Relaxed structures from a DFT study of a Si dangling bond (backed by two Si and one O) near the interface of SiO2 on Si0.75Ge0.25(001) strained to Si

They can include metastable forms and reference structures, such as a clean host or a free molecule. Learned potentials proposed many of the starting structures, and made any amorphous part.

A reaction's end (FGe20H7O69Si113), relaxed in r2SCAN:
210
Lattice="10.8886 0 0 0 10.8886 0 0.5327 0.1803 30.2467" pbc="T T T"
O 2.799 8.194 0.132
O 8.296 2.689 0.252
Si 1.651 7.083 0.578
Si 3.932 9.295 0.619
Si 4.469 4.119 0.667
Si 9.141 9.089 0.736
Si 1.286 1.151 0.781
Si 7.225 1.545 0.764
Si 9.404 3.793 0.771
Si 7.459 7.358 0.761
Si 2.868 5.442 1.855
Si 5.592 8.201 1.933
Si 8.321 5.509 1.98
Si 0.097 8.187 1.958
Si 2.848 10.856 2.031
Si 0.074 2.652 2.103
Si 5.707 2.757 2.091
Si 8.298 10.839 2.078
Si 4.218 1.399 3.341
Si 1.531 4.087 3.298
Si 4.222 6.793 3.28
Si 7.013 4.148 3.425
Si 9.705 6.798 3.375
Si 1.463 9.51 3.376
Si 6.861 9.551 3.4
Si 9.64 1.302 3.463
Si 2.875 2.762 4.711
Si 2.884 8.163 4.684
Si 8.301 8.185 4.706
Si 8.343 2.754 4.775
Ge 0.157 5.406 4.752
Ge 5.546 5.454 4.757
Ge 0.123 10.838 4.822
Ge 5.521 10.906 4.793
Ge 1.524 1.395 6.149
Ge 1.546 6.821 6.141
Ge 6.953 1.408 6.168
Si 4.199 4.078 6.156
Si 9.683 4.058 6.18
Ge 6.958 6.842 6.154
Si 4.166 9.504 6.153
Si 9.616 9.485 6.179
Si 5.564 2.757 7.541
Si 8.319 5.429 7.521
Si 5.555 8.194 7.536
Si 11.012 8.159 7.523
Si 2.853 10.878 7.535
Si 8.302 10.884 7.547
Si 0.139 2.724 7.563
Si 2.879 5.438 7.55
Si 4.198 1.385 8.869
Si 9.646 1.369 8.918
Si 1.524 4.065 8.902
Si 6.96 4.084 8.898
Si 4.214 6.829 8.914
Si 9.663 6.796 8.879
Si 1.486 9.515 8.886
Si 6.925 9.536 8.9
Si 8.305 8.163 10.222
Si 2.895 2.738 10.275
Si 8.307 2.746 10.293
Ge 5.583 5.438 10.292
Ge 11.012 5.407 10.272
Si 2.857 8.2 10.276
Ge 5.532 10.912 10.272
Ge 11.004 10.859 10.297
Si 9.604 9.474 11.648
Ge 1.543 1.371 11.681
Ge 6.897 1.419 11.705
Si 4.228 4.07 11.698
Si 9.663 4.066 11.705
Ge 1.52 6.794 11.677
Ge 6.985 6.832 11.699
Si 4.171 9.568 11.684
Si 11.047 2.72 13.048
Si 10.942 8.105 13.012
Si 5.563 8.237 12.998
Si 8.231 10.825 12.987
Si 2.918 5.433 13.072
Si 8.342 5.432 13.1
Si 2.865 10.905 13.138
Si 5.543 2.785 13.166
Si 9.613 1.291 14.251
Si 1.424 9.433 14.319
Si 1.561 4.058 14.412
Si 4.274 6.888 14.374
Si 6.885 9.531 14.429
Si 6.983 4.138 14.508
Si 9.651 6.802 14.504
Si 4.189 1.422 14.564
Si 10.901 10.754 15.59
Si 8.382 2.653 15.703
Si 2.812 8.162 15.703
Ge 11.096 5.413 15.821
Ge 5.772 5.743 15.847
Si 8.273 8.222 15.807
Ge 5.586 10.921 15.906
Si 3.028 2.974 15.951
O 1.075 0.891 16.306
Si 10.081 3.62 16.986
Si 4.212 4.603 17.088
Si 1.82 6.578 17.124
Si 3.959 9.622 17.094
Si 9.421 9.759 17.098
Si 7.305 1.165 17.153
Si 0.812 2.008 17.451
O 2.32 2.625 17.452
Ge 6.933 7.191 17.503
O 3.032 5.608 17.654
O 8.373 10.908 17.655
H 3.026 10.55 17.792
H 9.649 3.988 18.346
O 5.02 3.982 18.358
O 1.112 7.224 18.439
O 10 8.975 18.421
O 6.809 2.018 18.454
Si 5.334 8.58 18.618
O 11.199 1.214 18.771
Si 6.327 3.415 19.112
O 7.552 4.486 19.145
O 9.596 6.424 19.179
Si 10.638 7.679 19.169
Si 8.013 6.041 19.369
O 5.931 9.869 19.467
O 4.734 7.552 19.759
Si 10.924 1.245 20.361
O 5.861 3.122 20.616
O 9.336 1.191 20.735
O 11.044 8.141 20.665
O 0.681 2.615 20.894
O 4.654 0.809 21.04
O 7.745 6.359 20.952
Si 5.64 10.422 20.969
O 0.705 10.783 20.974
O 3.27 2.999 21.237
Si 4.55 7.681 21.369
Si 4.725 2.369 21.476
O 1.586 4.978 21.647
Si 10.937 9.445 21.616
O 7.042 10.903 21.587
O 3.028 7.281 21.737
Si 1.79 3.358 21.794
O 4.931 9.207 21.787
Si 8.599 0.261 21.854
O 9.356 9.719 21.867
O 5.509 6.668 22.176
Si 7.017 6.139 22.389
Si 2.324 6.085 22.569
O 7.019 4.582 22.857
O 5.218 2.571 23.008
O 0.789 9.169 23.016
O 8.748 0.964 23.294
O 1.538 2.816 23.292
O 3.471 5.262 23.362
O 7.689 7.027 23.565
O 1.332 6.7 23.679
Si 6.231 3.539 23.828
H 2.025 3.19 24.034
Si 0.654 8.073 24.192
O 10.005 7.766 24.487
Si 8.086 1.221 24.738
O 7.227 2.591 24.674
O 5.382 4.42 24.891
Si 3.934 5.123 24.894
Si 8.556 7.252 24.913
O 7.156 10.829 25.148
O 2.809 4.141 25.541
O 1.345 8.633 25.523
O 4.009 6.572 25.593
O 8.662 5.829 25.695
O 9.304 1.436 25.779
O 7.935 8.396 25.889
O 5.412 8.835 25.942
Si 6.852 9.576 26.143
H 2.811 10.62 26.088
O 0.772 2.658 26.383
Si 4.519 7.676 26.665
Si 2.126 9.461 26.669
Si 2.001 3.609 26.835
Si 10.155 2.26 26.873
O 9.384 3.665 27.167
Si 8.949 5.237 27.176
O 3.23 8.429 27.3
O 1.471 4.897 27.632
O 6.883 10.202 27.646
O 3.045 2.737 27.719
O 5.256 4.183 27.66
O 10.117 6.161 27.848
O 5.384 6.862 27.78
O 1.071 9.995 27.78
O 5.306 1.455 27.927
O 7.583 5.366 28.025
O 10.339 1.233 28.131
Si 4.562 2.849 28.277
Si 6.012 5.468 28.33
Si 6.102 0.259 28.704
Si 11.386 5.606 28.713
Si 10.986 10.783 28.8
O 9.879 9.753 29.398
O 1.323 6.757 29.502
O 5.055 10.224 29.531
H 7.716 7.299 29.573
O 7.157 0.973 29.69
O 10.686 4.527 29.692
O 4.56 3.068 29.887
O 5.791 5.378 29.94
H 2.538 2.081 29.97
H 2.315 3.37 30.001
F 2.313 4.33 30.033
O 0.911 0.312 30.136

A reaction's end (FGe20H7O69Si113), relaxed in r2SCAN:
210
Lattice="10.8886 0 0 0 10.8886 0 0.5327 0.1803 30.2467" pbc="T T T"
O 2.854 8.216 0.148
O 8.347 2.733 0.262
Si 4.431 4.11 0.603
Si 1.69 7.119 0.581
Si 3.991 9.319 0.637
Si 1.187 1.255 0.715
Si 7.281 1.58 0.774
Si 7.446 7.38 0.79
Si 9.131 9.099 0.771
Si 9.438 3.82 0.856
Si 2.831 5.412 1.821
Si 2.844 0.069 1.915
Si 5.695 2.779 2.048
Si 8.315 5.537 2.002
Si 0.111 8.206 1.956
Si 5.588 8.202 1.983
Si 8.298 10.857 2.114
Si 10.914 2.625 2.199
Si 4.216 1.418 3.309
Si 1.514 4.08 3.308
Si 4.2 6.768 3.267
Si 1.481 9.58 3.314
Si 6.995 4.156 3.414
Si 9.715 6.82 3.383
Si 6.858 9.563 3.429
Si 9.605 1.287 3.544
Si 2.869 8.188 4.642
Si 2.883 2.771 4.706
Si 8.31 8.199 4.72
Ge 5.501 0.037 4.789
Si 8.305 2.765 4.799
Ge 0.151 5.416 4.759
Ge 5.531 5.452 4.757
Ge 0.139 10.829 4.838
Ge 1.539 6.848 6.127
Ge 6.951 6.848 6.147
Si 4.154 9.508 6.138
Ge 1.528 1.406 6.15
Ge 6.923 1.418 6.186
Si 4.191 4.084 6.165
Si 9.669 4.069 6.183
Si 9.622 9.489 6.195
Si 8.308 5.438 7.525
Si 2.869 5.459 7.541
Si 5.547 8.203 7.526
Si 11.008 8.161 7.536
Si 2.847 10.88 7.533
Si 8.296 10.895 7.548
Si 11.02 2.732 7.559
Si 5.546 2.765 7.561
Si 4.185 1.385 8.879
Si 9.641 1.378 8.919
Si 1.516 4.079 8.896
Si 6.953 4.091 8.905
Si 4.209 6.839 8.911
Si 9.654 6.798 8.887
Si 1.481 9.522 8.892
Si 6.919 9.541 8.896
Si 8.296 8.168 10.224
Si 2.882 2.746 10.275
Si 8.303 2.752 10.297
Ge 5.575 5.446 10.295
Ge 11.004 5.408 10.277
Si 2.854 8.207 10.279
Ge 5.527 10.914 10.274
Ge 10.996 10.866 10.3
Ge 1.533 1.377 11.685
Ge 6.894 1.42 11.707
Si 4.221 4.074 11.698
Si 9.658 4.068 11.712
Ge 1.516 6.797 11.677
Ge 6.979 6.837 11.703
Si 9.598 9.478 11.65
Si 4.168 9.571 11.689
Si 10.938 8.107 13.012
Si 5.558 8.239 13.005
Si 8.225 10.827 12.992
Si 11.04 2.722 13.057
Si 2.913 5.436 13.074
Si 8.336 5.435 13.103
Si 2.86 10.909 13.139
Si 5.539 2.787 13.166
Si 9.607 1.291 14.259
Si 1.421 9.433 14.32
Si 1.557 4.061 14.416
Si 4.269 6.889 14.38
Si 6.883 9.53 14.435
Si 6.978 4.137 14.51
Si 9.65 6.803 14.505
Si 4.186 1.425 14.565
Si 10.898 10.753 15.593
Si 8.376 2.654 15.711
Si 2.805 8.163 15.709
Ge 11.092 5.414 15.827
Ge 5.77 5.741 15.85
Si 8.276 8.221 15.811
Ge 5.582 10.923 15.907
Si 3.027 2.976 15.952
O 1.076 0.893 16.297
Si 10.08 3.618 16.992
Si 4.207 4.605 17.092
Si 1.814 6.58 17.134
Si 3.961 9.619 17.097
Si 9.421 9.758 17.106
Si 7.299 1.164 17.159
Si 0.813 2.003 17.45
O 2.32 2.623 17.453
Ge 6.943 7.177 17.504
O 3.027 5.609 17.659
O 8.37 10.907 17.658
H 3.033 10.543 17.806
O 5.015 3.981 18.361
H 9.651 3.985 18.353
O 9.993 8.971 18.431
O 6.798 2.009 18.462
O 1.105 7.221 18.451
Si 5.347 8.569 18.607
O 11.208 1.196 18.764
Si 6.317 3.408 19.12
O 7.548 4.473 19.152
O 9.591 6.421 19.201
Si 10.631 7.678 19.184
Si 8.011 6.025 19.39
O 5.956 9.851 19.456
O 4.751 7.538 19.747
Si 10.925 1.232 20.352
O 5.843 3.119 20.621
O 9.334 1.174 20.712
O 11.036 8.143 20.68
O 0.67 2.606 20.884
O 4.658 0.789 21.005
O 7.747 6.317 20.98
Si 5.652 10.408 20.954
O 0.71 10.78 20.981
O 3.255 2.956 21.247
Si 4.557 7.674 21.355
Si 4.716 2.339 21.472
O 1.604 4.973 21.582
Si 10.942 9.447 21.634
O 7.047 10.893 21.584
O 3.027 7.288 21.704
Si 1.778 3.356 21.78
O 4.94 9.197 21.773
Si 8.6 0.268 21.852
O 9.366 9.73 21.9
O 5.504 6.661 22.172
Si 6.996 6.099 22.407
Si 2.324 6.08 22.517
O 6.966 4.544 22.878
O 5.208 2.508 23.007
O 0.805 9.166 23.03
O 8.739 1.013 23.271
O 1.496 2.869 23.291
O 3.472 5.268 23.321
O 1.311 6.67 23.619
O 7.661 6.958 23.608
Si 6.185 3.494 23.847
H 1.919 3.314 24.034
Si 0.647 8.032 24.169
O 9.989 7.736 24.424
Si 8.108 1.232 24.736
O 7.196 2.57 24.706
O 5.298 4.352 24.897
Si 3.902 5.156 24.865
Si 8.571 7.205 24.921
O 7.231 10.804 25.147
O 2.685 4.307 25.53
O 4.075 6.616 25.527
O 1.325 8.513 25.536
O 9.351 1.473 25.744
O 8.74 5.801 25.73
O 7.964 8.35 25.901
O 5.454 8.871 25.978
H 2.694 10.568 26.045
Si 6.919 9.564 26.154
O 0.802 2.687 26.438
Si 4.555 7.686 26.649
Si 2.081 9.389 26.664
Si 10.184 2.246 26.887
Si 2.081 3.59 26.851
O 9.386 3.623 27.236
Si 9.019 5.21 27.214
O 3.248 8.414 27.282
O 3.264 2.667 27.437
O 5.429 4.155 27.641
O 5.417 6.843 27.748
O 7.013 10.187 27.652
O 0.997 9.873 27.777
O 1.692 4.751 27.894
O 10.268 6.047 27.853
O 5.459 1.44 27.962
O 10.347 1.176 28.105
O 7.677 5.442 28.083
Si 4.67 2.832 28.208
H 3.013 0.594 28.342
Si 6.085 5.479 28.327
Si 6.243 0.234 28.723
Si 0.62 5.561 28.785
Si 10.975 10.733 28.801
H 3.202 10.904 28.759
O 9.851 9.745 29.431
O 1.422 6.782 29.482
H 7.697 7.344 29.6
O 5.242 10.162 29.566
O 7.299 0.958 29.698
F 2.064 2.51 29.825
O 4.49 3.111 29.798
O 10.878 4.571 29.882
O 5.793 5.388 29.929
O 0.917 0.292 30.127

A reaction's end (FGe20H7O69Si113), relaxed in HSE06:
210
Lattice="10.8886 0 0 0 10.8886 0 0.5327 0.1803 30.2467" pbc="T T T"
O 2.864 8.211 0.169
O 8.355 2.742 0.295
Si 4.426 4.178 0.644
Si 1.696 7.13 0.609
Si 1.266 1.228 0.674
Si 3.984 9.329 0.658
Si 7.288 1.588 0.789
Si 7.465 7.383 0.824
Si 9.136 9.118 0.797
Si 9.468 3.805 0.883
Si 2.839 5.451 1.874
Si 2.828 0.037 1.964
Si 5.688 2.787 2.043
Si 8.338 5.533 2.017
Si 0.114 8.216 1.973
Si 5.595 8.209 1.993
Si 8.302 10.869 2.137
Si 0.084 2.595 2.169
Si 4.216 1.417 3.313
Si 1.526 4.072 3.316
Si 4.22 6.789 3.299
Si 7.005 4.151 3.413
Si 9.725 6.823 3.395
Si 1.487 9.558 3.353
Si 6.866 9.564 3.439
Si 9.641 1.295 3.535
Si 2.895 2.77 4.714
Si 2.881 8.184 4.673
Si 8.318 8.2 4.726
Ge 5.507 0.04 4.794
Si 8.326 2.764 4.789
Ge 0.161 5.411 4.763
Ge 5.548 5.448 4.765
Ge 0.143 10.826 4.852
Ge 1.549 6.836 6.14
Ge 1.537 1.405 6.157
Ge 6.941 1.417 6.181
Si 4.203 4.081 6.17
Si 9.675 4.068 6.185
Ge 6.962 6.848 6.155
Si 4.163 9.513 6.152
Si 9.626 9.486 6.204
Si 8.319 5.435 7.528
Si 2.882 5.45 7.55
Si 5.555 8.203 7.531
Si 11.016 8.156 7.538
Si 2.856 10.881 7.542
Si 0.137 2.732 7.56
Si 5.562 2.762 7.558
Si 8.303 10.892 7.551
Si 4.198 1.387 8.876
Si 9.647 1.377 8.918
Si 1.524 4.073 8.897
Si 6.963 4.088 8.903
Si 4.215 6.838 8.912
Si 9.662 6.796 8.887
Si 1.489 9.518 8.89
Si 6.928 9.54 8.897
Si 8.304 8.166 10.219
Si 2.892 2.743 10.27
Si 8.309 2.75 10.294
Ge 5.583 5.444 10.289
Ge 11.013 5.407 10.274
Si 2.858 8.204 10.277
Ge 5.535 10.913 10.273
Ge 11.002 10.863 10.294
Si 9.603 9.474 11.643
Ge 1.543 1.373 11.677
Ge 6.9 1.419 11.707
Si 4.226 4.072 11.69
Si 9.663 4.066 11.704
Ge 1.522 6.796 11.678
Ge 6.984 6.836 11.697
Si 4.171 9.57 11.683
Si 11.045 2.72 13.042
Si 10.94 8.108 13.008
Si 5.558 8.237 12.994
Si 8.232 10.819 12.984
Si 2.921 5.431 13.067
Si 8.34 5.432 13.093
Si 2.864 10.905 13.133
Si 5.539 2.786 13.158
Si 9.617 1.287 14.24
Si 1.426 9.434 14.315
Si 1.56 4.055 14.4
Si 4.271 6.887 14.37
Si 6.883 9.525 14.422
Si 6.98 4.136 14.495
Si 9.646 6.803 14.494
Si 4.185 1.423 14.555
Si 10.897 10.751 15.581
Si 8.381 2.649 15.68
Si 2.809 8.158 15.698
Ge 11.095 5.411 15.8
Ge 5.773 5.739 15.837
Si 8.262 8.211 15.801
Si 3.019 2.971 15.941
Ge 5.585 10.919 15.89
O 1.063 0.88 16.311
Si 10.075 3.618 16.962
Si 7.305 1.166 17.132
Si 4.204 4.6 17.075
Si 1.813 6.573 17.116
Si 3.965 9.616 17.082
Si 9.411 9.751 17.08
Si 0.805 2.006 17.444
O 2.311 2.623 17.435
Ge 6.935 7.17 17.505
O 3.025 5.604 17.637
O 8.371 10.907 17.628
H 3.036 10.541 17.786
O 5.021 3.985 18.34
H 9.625 4.001 18.311
O 6.809 2.026 18.424
O 1.092 7.21 18.427
O 9.989 8.96 18.396
Si 5.332 8.563 18.606
O 11.204 1.227 18.773
Si 6.315 3.407 19.103
O 7.54 4.476 19.169
O 9.585 6.427 19.204
Si 10.628 7.679 19.163
Si 8.009 6.026 19.396
O 5.939 9.84 19.459
O 4.719 7.544 19.743
Si 10.919 1.24 20.357
O 5.828 3.089 20.593
O 11.043 8.162 20.648
O 9.331 1.175 20.717
O 0.657 2.606 20.909
O 4.654 0.766 21.02
O 7.75 6.328 20.984
Si 5.649 10.39 20.958
O 0.708 10.788 20.978
O 3.249 2.932 21.244
Si 4.545 7.665 21.352
Si 4.712 2.321 21.46
O 1.62 4.958 21.584
Si 10.944 9.45 21.619
O 7.047 10.874 21.574
O 3.021 7.281 21.718
Si 8.598 0.257 21.844
Si 1.782 3.345 21.785
O 4.943 9.18 21.78
O 9.368 9.727 21.881
O 5.495 6.643 22.15
Si 6.99 6.1 22.402
Si 2.306 6.077 22.524
O 6.964 4.542 22.856
O 5.207 2.512 22.99
O 0.795 9.161 23.018
O 8.731 0.991 23.267
O 1.513 2.862 23.3
O 3.442 5.284 23.358
O 1.25 6.657 23.586
O 7.623 6.946 23.627
Si 6.186 3.496 23.824
H 1.96 3.292 24.032
Si 0.609 8.024 24.151
O 9.941 7.767 24.387
Si 8.101 1.236 24.724
O 7.195 2.574 24.68
O 5.305 4.352 24.879
Si 3.915 5.159 24.883
Si 8.543 7.23 24.925
O 7.214 10.825 25.153
O 1.283 8.45 25.53
O 2.729 4.277 25.568
O 4.088 6.606 25.556
O 9.344 1.495 25.725
O 8.754 5.845 25.754
O 7.931 8.378 25.898
H 2.559 10.535 25.932
O 5.426 8.892 25.977
Si 6.885 9.591 26.158
O 0.794 2.696 26.454
Si 2.011 9.378 26.644
Si 4.528 7.715 26.656
Si 10.163 2.253 26.883
Si 2.059 3.604 26.864
O 9.375 3.638 27.224
Si 9.004 5.224 27.227
O 3.202 8.426 27.25
O 3.216 2.65 27.521
O 6.948 10.237 27.647
O 5.353 4.227 27.655
O 0.881 9.824 27.726
O 5.396 6.898 27.774
H 3.016 1.1 27.875
O 1.682 4.764 27.902
O 10.244 6.036 27.911
O 10.329 1.176 28.085
O 5.463 1.534 28.051
O 7.642 5.445 28.065
F 3.052 0.258 28.302
Si 4.654 2.907 28.269
Si 6.059 5.532 28.343
Si 6.226 0.273 28.758
Si 0.614 5.558 28.819
Si 10.953 10.728 28.789
O 1.423 6.762 29.524
O 9.831 9.762 29.458
H 7.729 7.34 29.633
O 5.25 10.21 29.623
O 7.321 0.968 29.708
O 4.382 3.235 29.826
H 2.345 2.353 29.943
O 10.918 4.525 29.897
O 5.798 5.423 29.944
O 0.902 0.318 30.088

A reaction's end (FGe20H7O69Si113), relaxed in HSE06:
210
Lattice="10.8886 0 0 0 10.8886 0 0.5327 0.1803 30.2467" pbc="T T T"
O 2.868 8.247 0.167
O 8.32 2.817 0.29
Si 4.5 4.126 0.602
Si 1.715 7.136 0.562
Si 3.986 9.364 0.64
Si 1.227 1.251 0.784
Si 7.282 1.621 0.778
Si 7.477 7.397 0.828
Si 9.184 9.109 0.797
Si 9.394 3.906 0.932
Si 2.853 5.416 1.792
Si 2.832 0.038 1.99
Si 0.134 8.184 1.98
Si 5.597 8.235 1.967
Si 5.706 2.791 2.087
Si 8.269 5.566 2.109
Si 8.314 10.884 2.099
Si 10.894 2.642 2.196
Si 4.203 6.788 3.248
Si 4.214 1.427 3.332
Si 1.523 4.088 3.291
Si 9.722 6.835 3.423
Si 1.478 9.553 3.361
Si 6.873 9.585 3.416
Si 6.967 4.163 3.483
Si 9.596 1.309 3.551
Si 2.877 2.785 4.709
Si 2.878 8.176 4.661
Si 8.312 8.224 4.727
Ge 5.51 0.042 4.793
Si 8.302 2.772 4.827
Ge 0.166 5.413 4.766
Ge 5.499 5.477 4.78
Ge 0.126 10.839 4.844
Ge 1.544 6.843 6.142
Ge 6.949 6.863 6.149
Si 4.162 9.509 6.141
Ge 1.525 1.413 6.151
Ge 6.92 1.419 6.203
Si 4.171 4.095 6.18
Si 9.677 4.073 6.193
Si 9.613 9.504 6.21
Si 8.307 5.444 7.52
Si 5.546 8.209 7.534
Si 11.004 8.166 7.534
Si 2.848 10.882 7.527
Si 11.019 2.734 7.567
Si 5.537 2.774 7.562
Si 2.861 5.458 7.564
Si 8.29 10.9 7.564
Si 4.179 1.39 8.874
Si 9.637 1.383 8.923
Si 1.508 4.077 8.906
Si 6.951 4.096 8.897
Si 4.206 6.843 8.914
Si 9.649 6.804 8.882
Si 1.48 9.524 8.884
Si 6.914 9.544 8.903
Si 8.291 8.168 10.22
Si 2.877 2.744 10.272
Si 8.295 2.756 10.292
Ge 5.572 5.447 10.289
Ge 10.994 5.413 10.274
Si 2.847 8.21 10.273
Ge 5.52 10.92 10.272
Ge 10.992 10.864 10.293
Si 9.591 9.477 11.642
Ge 1.528 1.374 11.678
Ge 6.888 1.423 11.704
Si 4.217 4.071 11.688
Si 9.647 4.071 11.703
Ge 1.51 6.8 11.672
Ge 6.973 6.837 11.697
Si 4.157 9.575 11.68
Si 11.027 2.72 13.038
Si 10.927 8.109 13.003
Si 5.545 8.24 12.989
Si 8.22 10.822 12.983
Si 2.908 5.433 13.058
Si 8.326 5.432 13.093
Si 2.851 10.905 13.132
Si 5.528 2.785 13.157
Si 9.602 1.289 14.243
Si 1.41 9.435 14.31
Si 1.546 4.057 14.388
Si 4.259 6.888 14.36
Si 6.868 9.525 14.419
Si 6.967 4.134 14.494
Si 9.635 6.803 14.488
Si 4.175 1.418 14.552
Si 10.885 10.751 15.58
Si 8.362 2.646 15.685
Si 2.792 8.153 15.686
Ge 11.081 5.407 15.792
Ge 5.763 5.743 15.827
Si 8.25 8.211 15.794
Si 3.01 2.974 15.923
Ge 5.566 10.91 15.895
O 1.056 0.875 16.31
Si 10.065 3.615 16.956
Si 7.287 1.158 17.137
Si 4.193 4.602 17.057
Si 1.8 6.567 17.103
Si 3.947 9.597 17.082
Si 9.398 9.748 17.076
Si 0.802 2.011 17.434
O 2.305 2.629 17.418
Ge 6.929 7.164 17.497
O 3.015 5.603 17.625
O 8.358 10.903 17.627
H 3.019 10.519 17.792
O 5.01 3.975 18.315
H 9.629 3.998 18.309
O 6.787 2.01 18.433
O 1.08 7.203 18.414
O 9.976 8.951 18.388
Si 5.321 8.542 18.6
O 11.213 1.246 18.773
Si 6.298 3.403 19.092
O 7.53 4.464 19.144
O 9.574 6.417 19.195
Si 10.616 7.669 19.152
Si 7.999 6.011 19.386
O 5.909 9.839 19.432
O 4.753 7.516 19.757
Si 10.91 1.244 20.352
O 5.798 3.117 20.584
O 11.037 8.15 20.635
O 9.315 1.167 20.68
O 0.638 2.602 20.935
Si 5.618 10.4 20.926
O 4.633 0.783 20.98
O 7.739 6.293 20.976
O 0.69 10.783 20.96
O 3.225 2.941 21.269
Si 4.561 7.664 21.363
Si 4.693 2.329 21.451
O 7.025 10.871 21.529
O 1.586 4.957 21.644
Si 10.924 9.444 21.596
O 3.045 7.243 21.717
Si 8.575 0.245 21.799
Si 1.757 3.34 21.822
O 4.907 9.2 21.758
O 9.344 9.713 21.842
O 5.532 6.696 22.205
Si 7.014 6.104 22.419
Si 2.328 6.065 22.556
O 6.941 4.554 22.894
O 5.215 2.488 22.973
O 0.774 9.167 22.994
O 8.703 0.977 23.218
O 1.489 2.838 23.33
O 3.451 5.24 23.375
O 1.333 6.7 23.644
O 7.736 6.949 23.598
Si 6.172 3.47 23.832
H 1.898 3.28 24.076
Si 0.676 8.072 24.172
O 10.038 7.755 24.501
Si 8.127 1.229 24.693
O 7.191 2.546 24.67
O 5.267 4.27 24.905
Si 3.914 5.135 24.908
Si 8.61 7.2 24.936
O 7.297 10.807 25.193
O 4.176 6.6 25.515
O 1.41 8.62 25.481
O 9.418 1.537 25.605
O 2.691 4.368 25.654
O 8.759 5.783 25.722
O 7.987 8.337 25.916
O 5.5 8.879 25.968
H 2.854 10.594 26.114
Si 6.961 9.564 26.181
O 0.853 2.661 26.466
Si 4.631 7.674 26.634
Si 2.192 9.402 26.656
Si 10.217 2.208 26.823
Si 2.092 3.588 26.939
O 9.427 3.586 27.216
Si 9.058 5.174 27.194
O 3.309 8.369 27.255
O 3.275 2.673 27.529
O 5.447 4.18 27.624
O 5.502 6.852 27.736
O 7.011 10.167 27.692
O 10.307 6.028 27.804
O 1.14 9.859 27.799
O 10.294 0.998 27.919
O 5.491 1.446 27.898
O 1.639 4.661 28.05
O 7.728 5.402 28.081
Si 4.73 2.839 28.202
Si 6.138 5.478 28.323
Si 6.239 0.263 28.722
Si 0.611 5.632 28.83
Si 11.051 10.713 28.752
H 0.519 2.902 29.223
H 10.749 2.58 29.27
O 1.485 6.858 29.421
O 9.98 9.728 29.464
H 7.777 7.304 29.64
O 5.172 10.269 29.569
O 7.284 1.002 29.704
O 4.693 3.091 29.797
O 5.842 5.412 29.924
O 1.021 0.428 29.99
F 2.386 2.576 30.114
O 10.782 4.916 30.073
